Relaxed structures: P-31m CaSb2O6(10-11) on P63/mmc InSe(0001)

2 cells of CaSb2O6(10-11) on 5 of InSe(0001), with [11-2-3] along [1-100]; the film is strained by +2.9% and −3.9% in the plane and +0.4% along its normal. The learned potential PET-MAD placed the film on the substrate, for up to three pairs of terminations. DFT then relaxed up to 6 Å on each side of the interface, with the rest of the substrate held and the rest of the film rigid, and the same atoms of each slab alone.

The strained slab of P-31m CaSb2O6(10-11) alone (12 Ca, 72 O and 24 Sb atoms), relaxed in r2SCAN+rVV10:
108
Lattice="0 6.9726 0 -10.0641 -3.4863 0 0 0 33.6" pbc="T T F"
O -9.713 0.659 7.261
O -4.682 2.402 7.26
O -9.75 3.531 7.36
O -4.715 5.274 7.359
O -7.075 0.889 7.973
Sb -8.65 2.166 7.971
O -2.042 2.632 7.973
Sb -3.617 3.908 7.97
Ca -6.842 -1.404 8.327
Ca -1.814 0.338 8.327
O -7.157 3.319 8.62
O -2.125 5.06 8.621
Sb -5.674 1.984 8.893
Sb -0.641 3.726 8.894
O -9.436 -1.241 9.321
O -4.406 0.503 9.321
O -9.47 1.646 9.667
O -4.438 3.39 9.667
O -6.234 -1.282 10.568
O -1.202 0.461 10.568
O -6.293 1.552 10.746
O -1.261 3.295 10.746
Sb -9.986 -1.619 11.182
Sb -4.954 0.125 11.183
O -8.462 -2.889 11.451
O -3.431 -1.146 11.452
Ca -8.525 1.827 11.788
Ca -3.493 3.57 11.788
O -8.647 -0.432 12.051
O -3.615 1.311 12.051
Sb -7.12 -1.694 12.299
Sb -2.088 0.049 12.299
O -5.781 3.844 12.697
O -0.749 5.587 12.697
O -5.841 -0.294 12.919
O -0.809 1.449 12.919
O -7.614 2.026 13.94
O -2.582 3.769 13.94
O -7.677 -2.11 14.161
O -2.645 -0.367 14.161
Sb -6.334 3.43 14.557
Sb -1.302 5.173 14.557
O -9.836 0.432 14.82
O -4.804 2.175 14.82
Ca -9.931 -1.824 15.116
Ca -4.899 -0.081 15.116
O -10.027 2.892 15.412
O -4.995 4.635 15.412
Sb -8.497 1.636 15.675
Sb -3.465 3.379 15.675
O -7.154 0.202 16.071
O -2.123 1.946 16.071
O -7.215 3.038 16.293
O -2.183 4.781 16.293
O -8.988 -1.615 17.314
O -3.956 0.128 17.314
O -9.051 1.222 17.534
O -4.019 2.965 17.534
Sb -7.708 -0.211 17.931
Sb -2.676 1.532 17.931
O -6.178 -1.466 18.193
O -1.145 0.277 18.193
Ca -6.273 3.25 18.489
Ca -1.241 4.993 18.489
O -6.369 0.994 18.785
O -1.337 2.737 18.785
Sb -9.871 -2.005 19.049
Sb -4.839 -0.262 19.049
O -8.528 3.534 19.444
O -3.496 5.277 19.444
O -8.589 -0.603 19.666
O -3.557 1.14 19.666
O -5.33 3.46 20.687
O -0.298 5.203 20.687
O -5.393 -0.676 20.908
O -0.36 1.067 20.908
Sb -9.082 3.12 21.305
Sb -4.05 4.863 21.305
O -7.553 1.856 21.552
O -2.521 3.599 21.552
Ca -7.671 -0.4 21.821
Ca -2.639 1.343 21.821
O -7.738 -2.656 22.156
O -2.706 -0.913 22.156
Sb -6.214 3.042 22.428
Sb -1.182 4.785 22.428
O -9.898 -0.121 22.867
O -4.866 1.622 22.867
O -9.962 2.706 23.04
O -4.93 4.449 23.04
O -6.715 -0.22 23.942
O -1.683 1.523 23.942
O -6.779 2.652 24.288
O -1.746 4.395 24.288
Sb -5.483 1.184 24.724
Sb -0.451 2.927 24.724
O -9.028 -1.902 24.996
O -3.995 -0.159 24.996
Ca -9.299 2.82 25.26
Ca -4.267 4.564 25.26
Sb -7.524 -0.76 25.641
O -9.101 0.53 25.631
Sb -2.493 0.983 25.641
O -4.069 2.273 25.631
O -6.412 -2.128 26.242
O -1.379 -0.385 26.242
O -6.471 0.757 26.363
O -1.439 2.5 26.363
